Relaxed crystal structures

YNbO4 (C2/c), relaxed in r2SCAN:
{"group": "I2/c", "cell": {"a": 5.293, "b": 10.984, "c": 5.093, "beta": 94.02}, "sites": [["Y", "4e", 0, 0.6284, 0.25], ["Nb", "4e", 0, 0.1081, 0.25], ["O", "8f", 0.2469, 0.0324, 0.0454], ["O", "8f", 0.1604, 0.2104, 0.4986]]}

Mg2ScNbO6 (R3), relaxed in r2SCAN:
{"group": "R3", "cell": {"a": 5.201, "c": 14.048}, "sites": [["Nb", "3a", 0, 0, 0.149], ["Mg", "3a", 0, 0, 0.3564], ["Sc", "3a", 0, 0, 0.6446], ["Mg", "3a", 0, 0, 0.8595], ["O", "9b", 0.2932, 0.9964, 0.2496], ["O", "9b", 0.678, 0.979, 0.7535]]}

Al4Nb3O13F (P3), relaxed in r2SCAN:
{"group": "P3", "cell": {"a": 7.361, "c": 4.546}, "sites": [["Nb", "3d", 0.1048, 0.3918, 0], ["Al", "3d", 0.4197, 0.3019, 0.4889], ["Al", "1a", 0, 0, 0.4935], ["O", "1b", "1/3", "2/3", 0.1866], ["F", "1c", "2/3", "1/3", 0.6987], ["O", "3d", 0.4751, 0.1033, 0.2781], ["O", "3d", 0.7638, 0.9503, 0.2734], ["O", "3d", 0.5321, 0.9194, 0.7736], ["O", "3d", 0.2392, 0.0618, 0.7269]]}

LiMgHfNbO6 (R3), relaxed in r2SCAN:
{"group": "R3", "cell": {"a": 5.219, "c": 14.021}, "sites": [["Nb", "3a", 0, 0, 0.148], ["Mg", "3a", 0, 0, 0.3561], ["Hf", "3a", 0, 0, 0.6478], ["Li", "3a", 0, 0, 0.8723], ["O", "9b", 0.2817, 0.9779, 0.2485], ["O", "9b", 0.6688, 0.9753, 0.7484]]}
